Relaxed surfaces of TaS2 (P63/mmc)

Miller indices refer to the conventional cell with roughly a = 3.3 Å, c = 23.4 Å. A slab's termination, or an adsorbate's site, needn't be the most stable one. Unless it was free, the lattice is the bulk crystal's, which may come from another functional.

A (0001) slab with N added as an adsorbate (1 N, 64 S and 32 Ta atoms, net moment 1.9 μB), relaxed in r2SCAN with the first 48 atoms held:
97
Lattice="6.6863 0 0 0 11.5896 0 0 0 35.9409" pbc="T T F"
S 0 1.916 5.958
S 3.343 1.916 5.958
S 1.672 4.814 5.958
S 5.015 4.814 5.958
S 0 7.711 5.958
S 3.343 7.711 5.958
S 1.672 10.609 5.958
S 5.015 10.609 5.958
Ta 1.672 2.882 7.491
Ta 5.015 2.882 7.491
Ta 0 5.78 7.491
Ta 3.343 5.78 7.491
Ta 1.672 8.677 7.491
Ta 5.015 8.677 7.491
Ta 0 11.575 7.491
Ta 3.343 11.575 7.491
S 1.672 0.951 9.015
S 5.015 0.951 9.015
S 0 3.849 9.015
S 3.343 3.849 9.015
S 1.672 6.746 9.015
S 5.015 6.746 9.015
S 0 9.643 9.015
S 3.343 9.643 9.015
S 0 1.925 12.171
S 3.343 1.925 12.171
S 1.672 4.823 12.168
S 5.015 4.823 12.168
S 0 7.72 12.171
S 3.343 7.72 12.171
S 1.672 10.618 12.168
S 5.015 10.618 12.168
Ta 1.672 2.904 13.715
Ta 5.015 2.904 13.715
Ta 0 5.784 13.715
Ta 3.343 5.784 13.715
Ta 1.672 8.699 13.715
Ta 5.015 8.699 13.715
Ta 0 11.578 13.715
Ta 3.343 11.578 13.715
S 0 1.925 15.258
S 3.343 1.925 15.258
S 1.672 4.823 15.261
S 5.015 4.823 15.261
S 0 7.72 15.258
S 3.343 7.72 15.258
S 1.672 10.618 15.261
S 5.015 10.618 15.261
S 1.683 1.025 18.433
S 5.025 1.025 18.433
S 0.012 3.874 18.371
S 3.355 3.873 18.372
S 1.683 6.744 18.452
S 5.026 6.744 18.452
S 0.01 9.678 18.542
S 3.354 9.678 18.542
Ta 0.012 0.178 19.985
Ta 3.354 0.177 19.987
Ta 1.682 3.053 19.965
Ta 5.028 3.051 19.965
Ta 0.011 5.688 19.989
Ta 3.356 5.686 19.989
Ta 1.682 8.577 19.974
Ta 5.024 8.575 19.975
S 1.682 10.658 21.418
S 5.026 10.658 21.418
S 0.011 2.006 21.508
S 3.355 2.007 21.508
S 0.01 7.718 21.525
S 3.353 7.717 21.522
S 1.683 4.872 21.583
S 5.028 4.87 21.582
S 1.745 1.007 24.601
S 5.093 1.011 24.626
S 3.422 3.948 24.72
S 6.665 3.915 24.698
S 1.67 6.847 24.727
S 3.355 9.698 24.681
S 6.685 9.713 24.656
S 4.875 6.781 24.78
Ta 0.074 0.067 26.17
Ta 3.431 0.076 26.187
Ta 1.856 2.827 26.222
Ta 5.103 2.933 26.191
Ta 1.64 8.775 26.247
Ta 5.036 8.779 26.24
Ta 6.634 6.059 26.283
Ta 3.208 5.813 26.474
N 1.375 4.699 26.747
S 5.124 0.994 27.735
S 1.757 0.973 27.768
S 3.369 9.762 27.756
S 6.678 9.791 27.771
S 3.645 3.791 27.905
S 0.223 4.048 27.866
S 4.943 6.875 27.869
S 1.622 7.082 27.957

A (0001) slab with N added as an adsorbate (1 N, 64 S and 32 Ta atoms, net moment 0.5 μB), relaxed in r2SCAN with the first 48 atoms held:
97
Lattice="6.6863 0 0 0 11.5896 0 0 0 35.9409" pbc="T T F"
S 0 1.916 5.958
S 3.343 1.916 5.958
S 1.672 4.814 5.958
S 5.015 4.814 5.958
S 0 7.711 5.958
S 3.343 7.711 5.958
S 1.672 10.609 5.958
S 5.015 10.609 5.958
Ta 1.672 2.882 7.491
Ta 5.015 2.882 7.491
Ta 0 5.78 7.491
Ta 3.343 5.78 7.491
Ta 1.672 8.677 7.491
Ta 5.015 8.677 7.491
Ta 0 11.575 7.491
Ta 3.343 11.575 7.491
S 1.672 0.951 9.015
S 5.015 0.951 9.015
S 0 3.849 9.015
S 3.343 3.849 9.015
S 1.672 6.746 9.015
S 5.015 6.746 9.015
S 0 9.643 9.015
S 3.343 9.643 9.015
S 0 1.925 12.171
S 3.343 1.925 12.171
S 1.672 4.823 12.168
S 5.015 4.823 12.168
S 0 7.72 12.171
S 3.343 7.72 12.171
S 1.672 10.618 12.168
S 5.015 10.618 12.168
Ta 1.672 2.904 13.715
Ta 5.015 2.904 13.715
Ta 0 5.784 13.715
Ta 3.343 5.784 13.715
Ta 1.672 8.699 13.715
Ta 5.015 8.699 13.715
Ta 0 11.578 13.715
Ta 3.343 11.578 13.715
S 0 1.925 15.258
S 3.343 1.925 15.258
S 1.672 4.823 15.261
S 5.015 4.823 15.261
S 0 7.72 15.258
S 3.343 7.72 15.258
S 1.672 10.618 15.261
S 5.015 10.618 15.261
S 1.671 0.945 18.444
S 5.015 0.945 18.444
S 1.671 6.816 18.43
S 5.014 6.816 18.43
S 0 9.665 18.369
S 3.343 9.665 18.369
S 0 3.88 18.533
S 3.343 3.88 18.533
Ta 1.671 2.776 19.967
Ta 5.014 2.777 19.967
Ta -0.001 5.963 19.981
Ta 3.343 5.964 19.981
Ta 1.671 8.845 19.963
Ta 5.015 8.845 19.962
Ta -0.001 11.483 19.984
Ta 3.343 11.483 19.982
S 1.671 4.859 21.414
S 5.014 4.858 21.414
S 3.343 1.921 21.517
S 6.685 1.921 21.518
S 0 7.795 21.502
S 3.343 7.795 21.502
S 1.672 10.664 21.575
S 5.014 10.664 21.575
S 5.039 6.779 24.629
S 1.683 1.034 24.725
S 4.971 1.014 24.739
S 0.003 3.928 24.691
S 3.343 3.9 24.687
S 1.684 6.827 24.651
S 3.335 9.723 24.696
S 6.655 9.738 24.668
Ta 0.029 5.895 26.226
Ta 3.362 5.865 26.203
Ta 1.647 8.737 26.186
Ta 5.018 8.651 26.196
Ta 0.004 0.048 26.254
Ta 3.265 0.013 26.283
Ta 1.657 3.022 26.264
Ta 5.023 2.984 26.252
S 6.51 9.769 27.749
S 4.974 1.036 27.788
S 1.646 1.051 27.815
S 3.356 3.939 27.79
S 6.683 3.956 27.804
S 5.041 6.778 27.775
S 1.803 6.808 27.864
S 3.372 9.536 27.895
N 1.904 8.576 28.284

A (0001) slab with N added as an adsorbate (1 N, 64 S and 32 Ta atoms, net moment 1.4 μB), relaxed in r2SCAN with the first 48 atoms held:
97
Lattice="6.6863 0 0 0 11.5896 0 0 0 35.9409" pbc="T T F"
S 0 1.916 5.958
S 3.343 1.916 5.958
S 1.672 4.814 5.958
S 5.015 4.814 5.958
S 0 7.711 5.958
S 3.343 7.711 5.958
S 1.672 10.609 5.958
S 5.015 10.609 5.958
Ta 1.672 2.882 7.491
Ta 5.015 2.882 7.491
Ta 0 5.78 7.491
Ta 3.343 5.78 7.491
Ta 1.672 8.677 7.491
Ta 5.015 8.677 7.491
Ta 0 11.575 7.491
Ta 3.343 11.575 7.491
S 1.672 0.951 9.015
S 5.015 0.951 9.015
S 0 3.849 9.015
S 3.343 3.849 9.015
S 1.672 6.746 9.015
S 5.015 6.746 9.015
S 0 9.643 9.015
S 3.343 9.643 9.015
S 0 1.925 12.171
S 3.343 1.925 12.171
S 1.672 4.823 12.168
S 5.015 4.823 12.168
S 0 7.72 12.171
S 3.343 7.72 12.171
S 1.672 10.618 12.168
S 5.015 10.618 12.168
Ta 1.672 2.904 13.715
Ta 5.015 2.904 13.715
Ta 0 5.784 13.715
Ta 3.343 5.784 13.715
Ta 1.672 8.699 13.715
Ta 5.015 8.699 13.715
Ta 0 11.578 13.715
Ta 3.343 11.578 13.715
S 0 1.925 15.258
S 3.343 1.925 15.258
S 1.672 4.823 15.261
S 5.015 4.823 15.261
S 0 7.72 15.258
S 3.343 7.72 15.258
S 1.672 10.618 15.261
S 5.015 10.618 15.261
S 1.668 6.757 18.349
S 5.011 6.757 18.349
S 3.34 3.907 18.408
S 6.683 3.907 18.41
S 3.34 9.626 18.425
S 6.683 9.627 18.425
S 1.669 0.971 18.515
S 5.01 0.971 18.515
Ta 3.339 5.934 19.94
Ta 6.683 5.938 19.942
Ta 6.683 11.46 19.944
Ta 1.667 3.054 19.96
Ta 5.012 3.054 19.961
Ta 1.668 8.576 19.963
Ta 5.012 8.576 19.963
Ta 3.34 11.455 19.95
S 3.34 1.951 21.394
S 6.683 1.951 21.394
S 1.669 4.885 21.482
S 5.011 4.885 21.482
S 1.666 10.602 21.499
S 5.013 10.602 21.499
S 3.34 7.753 21.553
S 6.683 7.755 21.557
S 1.695 0.991 24.628
S 4.997 0.991 24.628
S 0.003 3.9 24.625
S 1.666 6.762 24.628
S 5.026 6.762 24.628
S 3.346 9.686 24.626
S 3.346 3.879 24.671
S 0.003 9.679 24.806
Ta 3.346 0.013 26.192
Ta 0.003 0.153 26.194
Ta 1.625 2.906 26.191
Ta 5.067 2.906 26.191
Ta 0.003 5.818 26.196
Ta 3.346 5.854 26.197
Ta 1.779 8.634 26.2
Ta 4.913 8.634 26.2
S 3.346 3.877 27.707
S 0.003 9.686 27.663
S 1.697 0.997 27.755
S 4.995 0.997 27.755
S 0.003 3.9 27.755
S 1.666 6.756 27.767
S 5.026 6.756 27.767
S 3.346 9.688 27.77
N 0.003 9.684 29.23

A (0001) slab (32 S and 16 Ta atoms), relaxed in r2SCAN+rVV10 with the first 24 atoms held:
48
Lattice="3.3432 0 0 0 11.5896 0 0 0 35.9445" pbc="T T F"
S 1.672 0.968 13.46
S 0 3.864 13.461
S 1.672 6.762 13.46
S 0 9.659 13.461
Ta 0 0 14.987
Ta 1.672 2.897 14.988
Ta 0 5.795 14.987
Ta 1.672 8.692 14.988
S 0 1.93 16.514
S 1.672 4.828 16.514
S 0 7.725 16.514
S 1.672 10.623 16.514
S 1.672 0.965 19.43
S 0 3.863 19.43
S 1.672 6.76 19.43
S 0 9.657 19.43
Ta 1.672 2.897 20.977
Ta 0 5.785 20.977
Ta 1.672 8.692 20.977
Ta 0 11.58 20.977
S 1.672 0.965 22.525
S 0 3.863 22.525
S 1.672 6.76 22.525
S 0 9.657 22.525
S 0 1.941 7.433
S 1.672 4.836 7.439
S 0 7.736 7.433
S 1.672 10.631 7.439
Ta 0 0.017 8.985
Ta 1.672 2.91 8.985
Ta 0 5.811 8.985
Ta 1.672 8.705 8.985
S 0 1.94 10.538
S 1.672 4.836 10.532
S 0 7.735 10.538
S 1.672 10.631 10.532
S 0 1.929 25.44
S 1.672 4.826 25.44
S 0 7.724 25.44
S 1.672 10.621 25.44
Ta 1.672 2.895 26.962
Ta 0 5.793 26.962
Ta 1.672 8.69 26.962
Ta 0 11.588 26.962
S 1.672 0.964 28.495
S 0 3.861 28.495
S 1.672 6.759 28.495
S 0 9.656 28.495
